Relaxed surfaces of BaPaN2 (Fd-3m)

Miller indices refer to the conventional cell with roughly a = 10.4 Å. A slab's termination, or an adsorbate's site, needn't be the most stable one. Unless it was free, the lattice is the bulk crystal's, which may come from another functional.

A (100) slab with Ba4N4 beyond the crystal's formula (20 Ba, 36 N and 16 Pa atoms), relaxed in r2SCAN+rVV10:
72
Lattice="10.4179 0 0 0 10.4179 0 0 0 26.7261" pbc="T T F"
Ba 0.203 2.543 7.763
Ba 2.355 5.298 7.763
Ba 5.148 8.016 7.763
Ba 7.903 10.168 7.763
N 7.489 2.973 8.072
N 5.577 4.884 8.072
Pa 5.266 2.661 8.176
Pa 7.798 5.193 8.225
N 5.585 0.384 8.54
N 2.988 2.981 8.54
N 10.053 4.865 8.59
N 7.469 7.448 8.59
N 5.074 2.469 10.381
N 7.969 5.365 10.466
Ba 8.001 2.444 10.614
Ba 5.048 5.396 10.614
Ba 2.468 7.933 10.648
Ba 0.119 10.281 10.648
Pa 5.261 0.064 10.676
Pa 2.668 2.656 10.676
N 3.056 0.452 10.8
Pa 10.372 5.166 10.752
Pa 7.77 7.767 10.752
N 9.988 7.383 10.926
N 0.403 2.689 10.975
N 2.239 5.099 10.976
N 5.293 8.216 10.975
N 7.703 10.052 10.976
Ba 5.242 2.637 13.236
N 2.361 2.915 13.246
N 0.259 4.876 13.171
N 7.48 8.073 13.171
N 5.519 10.174 13.246
Ba 2.604 0 13.363
Pa 7.813 0 13.363
Pa 0.049 2.556 13.363
Pa 2.604 5.209 13.363
Ba 7.813 5.209 13.363
Pa 5.16 7.862 13.363
N 10.108 0.243 13.48
N 2.848 7.503 13.48
Ba 10.385 7.781 13.49
N 8.146 2.345 13.556
N 4.95 5.542 13.556
N 7.924 0.366 15.75
N 10.333 2.202 15.751
N 5.639 3.035 15.8
N 2.97 5.319 15.75
N 4.806 7.729 15.751
N 2.153 9.966 15.926
Pa 7.856 2.651 15.974
Pa 5.255 5.252 15.974
Ba 5.09 0.136 16.078
Ba 2.741 2.485 16.078
Ba 0.161 5.022 16.112
Pa 2.541 7.762 16.051
Ba 7.626 7.974 16.112
Pa 10.366 10.354 16.051
N 7.658 5.053 16.26
N 0.135 7.948 16.345
N 8.158 2.969 18.136
N 5.574 5.553 18.136
N 2.22 7.437 18.186
N 10.042 10.034 18.186
Pa 7.829 5.225 18.502
Pa 10.361 7.757 18.55
N 10.05 5.533 18.654
N 8.138 7.445 18.654
Ba 7.724 0.249 18.964
Ba 0.061 2.402 18.963
Ba 2.854 5.12 18.964
Ba 5.006 7.875 18.963

A (100) slab (8 Ba, 16 N and 8 Pa atoms), relaxed in r2SCAN+rVV10:
32
Lattice="7.3665 0 0 0 7.3665 0 0 0 24.1217" pbc="T T F"
Ba 5.525 1.843 7.879
Ba 5.525 5.524 7.879
N 0.477 0 8.156
N 3.206 0 8.156
Pa 1.842 1.801 8.265
Pa 1.842 5.566 8.265
N 0.323 3.683 8.457
N 3.36 3.683 8.457
N 1.842 2.163 10.429
N 1.842 5.203 10.429
Pa 3.726 3.683 10.713
Pa 7.324 3.683 10.713
Ba 3.739 0 10.825
Ba 7.311 0 10.825
N 5.525 2.249 10.866
N 5.525 5.117 10.866
Ba 1.842 1.897 13.297
N 4.091 3.683 13.256
N 6.959 3.683 13.256
Ba 1.842 5.469 13.297
Pa 5.525 1.884 13.409
Pa 5.525 5.482 13.409
N 4.005 0 13.693
N 7.045 0 13.693
N 5.525 1.518 15.664
N 5.525 5.848 15.664
Pa 0.041 0 15.856
Pa 3.642 0 15.856
N 1.842 1.365 15.966
N 1.842 6.002 15.966
Ba 3.685 3.683 16.243
Ba 7.365 3.683 16.243

A (100) slab with Ba6N2 beyond the crystal's formula (20 Ba, 30 N and 14 Pa atoms), relaxed in r2SCAN+rVV10:
64
Lattice="7.3665 0 0 0 14.7331 0 0 0 26.7261" pbc="T T F"
Ba 7.077 12.943 6.985
Ba 0.211 2.513 7.088
Ba 3.343 11.039 7.658
Ba 3.528 4.012 7.928
N 4.716 13.217 7.908
Pa 3.27 14.651 8.124
N 2.255 1.866 8.528
N 1.865 12.974 8.532
Ba 5.571 9.148 10.45
N 3.293 14.663 10.41
Ba 5.569 1.864 10.533
Ba 5.614 5.58 10.539
Ba 5.521 12.852 10.502
N 0.504 7.408 10.726
N 3.211 7.377 10.715
Pa 1.763 12.881 10.742
N 0.505 0.085 10.794
Pa 1.862 1.868 10.765
N 3.35 3.843 10.942
Pa 1.842 5.6 10.871
Pa 1.829 9.167 10.85
N 3.294 10.955 10.931
N 0.379 3.666 11.088
N 0.318 11.002 11.116
N 1.881 2.243 13.19
N 1.891 5.165 13.176
N 1.867 9.564 13.153
N 1.855 12.502 13.18
Ba 0 0 13.363
Ba 3.683 0 13.363
Pa 0.021 3.706 13.358
Pa 3.702 3.671 13.368
Ba 0 7.367 13.363
Ba 3.683 7.367 13.363
Pa 7.345 11.027 13.368
Pa 3.665 11.062 13.359
N 5.511 2.231 13.546
N 5.476 9.568 13.55
N 5.486 12.49 13.537
N 5.5 5.169 13.573
N 7.048 3.731 15.61
N 6.988 11.067 15.638
N 4.073 3.778 15.795
N 4.016 10.89 15.784
Pa 5.538 5.566 15.876
Pa 5.524 9.133 15.855
N 6.862 14.648 15.932
Pa 5.603 1.852 15.984
N 6.863 7.325 16
N 4.156 7.356 16.011
Pa 5.505 12.865 15.961
Ba 1.845 1.881 16.224
Ba 1.753 9.153 16.187
Ba 1.798 12.869 16.193
N 4.074 0.07 16.316
Ba 1.796 5.585 16.276
N 5.502 1.76 18.194
N 5.111 12.867 18.198
Pa 4.096 0.082 18.602
N 2.65 1.516 18.818
Ba 3.838 10.721 18.798
Ba 4.023 3.694 19.068
Ba 7.155 12.22 19.638
Ba 0.289 1.79 19.741

A (100) slab with Ba2 beyond the crystal's formula (18 Ba, 32 N and 16 Pa atoms), relaxed in r2SCAN+rVV10:
66
Lattice="10.4179 0 0 0 10.4179 0 0 0 28.8223" pbc="T T F"
Ba 7.424 10.036 7.671
Ba 5.231 5.222 10.155
Ba 2.617 7.839 10.156
Ba 0.037 0.005 10.275
Ba 7.816 2.645 10.267
N 2.94 0.338 10.525
N 4.807 2.33 10.519
N 8.148 5.55 10.513
N 10.134 7.422 10.527
N 7.513 10.124 10.513
Pa 5.143 0.051 10.627
Pa 2.627 2.596 10.61
Pa 10.4 5.24 10.607
Pa 7.852 7.753 10.632
N 0.262 2.859 10.833
N 2.395 5.015 10.799
N 5.39 7.998 10.869
N 2.392 2.87 12.789
N 0.249 5 12.784
N 7.595 8.1 12.806
N 5.491 10.214 12.8
Pa 7.855 0.051 13.057
Pa 10.403 2.599 13.076
Pa 2.641 5.257 13.062
Pa 5.187 7.801 13.071
N 8.11 2.322 13.203
Ba 5.27 2.659 13.162
Ba 7.785 5.177 13.18
N 2.895 7.538 13.224
Ba 0.035 7.88 13.174
Ba 2.566 10.41 13.193
N 10.137 0.297 13.262
N 4.926 5.508 13.255
N 8.095 0.297 15.56
N 10.121 2.322 15.619
Ba 0.028 5.177 15.643
N 2.887 5.508 15.567
N 4.918 7.538 15.599
Ba 7.779 7.88 15.649
Ba 5.247 10.41 15.63
Pa 7.828 2.599 15.746
Ba 2.544 2.659 15.661
Pa 10.376 0.051 15.765
Pa 5.172 5.257 15.761
Pa 2.627 7.801 15.752
N 5.422 2.87 16.033
N 7.564 5 16.039
N 0.219 8.1 16.017
N 2.323 10.214 16.023
N 7.551 2.859 17.989
N 5.419 5.015 18.024
N 2.424 7.998 17.954
Pa 2.67 0.051 18.195
Pa 5.187 2.596 18.213
Pa 7.831 5.24 18.215
Pa 10.379 7.753 18.191
N 4.873 0.338 18.297
N 3.007 2.33 18.303
N 10.084 5.55 18.309
N 8.098 7.422 18.295
N 0.3 10.124 18.31
Ba 7.776 0.005 18.547
Ba 10.415 2.645 18.555
Ba 2.583 5.222 18.667
Ba 5.197 7.839 18.667
Ba 0.39 10.036 21.151

A (100) slab with Ba2N2 beyond the crystal's formula (20 Ba, 38 N and 18 Pa atoms), relaxed in r2SCAN+rVV10:
76
Lattice="10.4179 0 0 0 10.4179 0 0 0 26.7261" pbc="T T F"
Ba 7.36 9.892 7.374
Ba 2.899 5.4 7.636
Ba 0.006 2.8 7.709
Ba 2.884 10.348 7.746
N 7.568 3.12 8.101
N 1.822 7.833 8.143
N 5.472 4.826 8.231
Pa 10.254 7.598 8.202
Pa 5.285 2.663 8.273
Pa 7.653 5.245 8.261
N 10.065 5.36 8.448
N 2.965 2.758 8.483
N 8.05 7.533 8.481
N 5.386 0.465 8.553
N 5.009 2.432 10.513
N 7.968 5.429 10.481
N 10.124 7.528 10.455
N 3.009 0.323 10.608
Ba 0.088 10.376 10.646
Ba 7.929 2.46 10.68
Pa 2.636 2.646 10.668
Ba 2.651 7.843 10.669
Pa 5.242 0.037 10.757
N 0.313 2.865 10.801
Pa 0.004 5.16 10.757
Ba 5.137 5.309 10.831
Pa 7.741 7.83 10.807
N 2.292 5.03 10.975
N 7.596 10.076 11.016
N 5.436 8.135 11.114
N 2.322 2.887 13.14
N 0.251 4.92 13.057
N 7.547 8.078 13.141
N 5.481 10.167 13.234
Pa 0.013 2.564 13.314
Ba 2.604 0 13.363
Pa 7.813 0 13.363
Ba 5.217 2.623 13.375
Pa 2.604 5.209 13.363
Ba 7.813 5.209 13.363
Ba 10.41 7.795 13.351
Pa 5.195 7.854 13.412
N 10.146 0.251 13.492
N 8.08 2.34 13.586
N 2.887 7.53 13.586
N 4.958 5.498 13.669
N 10.191 2.282 15.612
N 8.031 0.341 15.71
N 2.917 5.388 15.751
Pa 7.886 2.588 15.919
Ba 0.072 5.109 15.895
N 4.896 7.553 15.926
Pa 5.205 5.258 15.969
Ba 7.698 7.958 16.047
Pa 10.385 10.38 15.969
Ba 5.121 0.042 16.081
Ba 2.558 2.574 16.057
Pa 2.573 7.772 16.058
N 2.2 10.095 16.118
N 7.659 4.989 16.245
N 0.2 7.986 16.213
N 5.503 2.89 16.271
N 7.577 2.885 18.246
N 2.244 7.66 18.244
N 10.241 9.953 18.173
N 5.562 5.058 18.278
Pa 5.373 2.82 18.524
Pa 7.973 5.173 18.465
N 10.155 5.592 18.495
Pa 10.342 7.755 18.453
N 3.387 2.585 18.583
N 8.059 7.298 18.625
Ba 2.325 0.07 18.98
Ba 5.203 7.618 19.017
Ba 2.31 5.018 19.09
Ba 8.266 0.526 19.352

A (100) slab with Ba2N2 beyond the crystal's formula (18 Ba, 34 N and 16 Pa atoms), relaxed in r2SCAN+rVV10:
68
Lattice="10.4179 0 0 0 10.4179 0 0 0 28.8223" pbc="T T F"
Ba 6.944 9.22 6.856
N 8.186 8.679 8.729
Ba 10.119 10.319 9.902
Ba 7.731 2.688 10
Ba 2.605 7.88 10.082
Ba 5.162 5.239 10.172
N 2.937 0.32 10.514
N 4.811 2.326 10.516
N 8.233 5.427 10.469
Pa 7.891 7.749 10.496
Pa 5.195 0.059 10.607
Pa 2.602 2.53 10.581
Pa 0.017 5.192 10.571
N 10.274 7.339 10.587
N 0.214 2.803 10.78
N 2.412 4.933 10.791
N 5.31 8.084 10.826
N 7.457 0.188 10.946
N 2.344 2.787 12.765
N 0.252 4.942 12.79
N 7.556 8.07 12.789
N 5.399 10.176 12.813
Pa 5.178 7.793 13.019
Pa 7.809 0.046 13.07
Pa 10.367 2.562 13.054
Pa 2.643 5.22 13.054
Ba 7.758 5.182 13.13
Ba 2.543 10.343 13.142
Ba 5.228 2.654 13.176
N 4.918 5.496 13.18
N 2.878 7.484 13.198
Ba 0.028 7.841 13.158
N 10.108 0.276 13.262
N 8.088 2.376 13.368
N 10.143 2.376 15.455
N 8.123 0.276 15.561
Ba 2.586 2.654 15.646
N 2.895 5.496 15.642
N 4.936 7.484 15.624
Ba 0.055 5.182 15.692
Ba 7.785 7.841 15.664
Ba 5.271 10.343 15.68
Pa 0.004 0.046 15.753
Pa 7.864 2.562 15.768
Pa 5.17 5.22 15.768
Pa 2.635 7.793 15.804
N 7.561 4.942 16.032
N 0.258 8.07 16.033
N 2.414 10.176 16.009
N 5.469 2.787 16.057
N 0.357 0.188 17.876
N 7.599 2.803 18.042
N 5.401 4.933 18.031
N 2.503 8.084 17.997
Pa 2.619 0.059 18.216
Pa 5.212 2.53 18.241
N 7.957 7.339 18.236
N 4.876 0.32 18.308
N 3.003 2.326 18.306
Pa 7.797 5.192 18.251
Pa 10.34 7.749 18.326
N 9.998 5.427 18.353
Ba 2.652 5.239 18.65
Ba 5.208 7.88 18.741
Ba 0.082 2.688 18.822
Ba 8.112 10.319 18.921
N 10.046 8.679 20.093
Ba 0.87 9.22 21.966
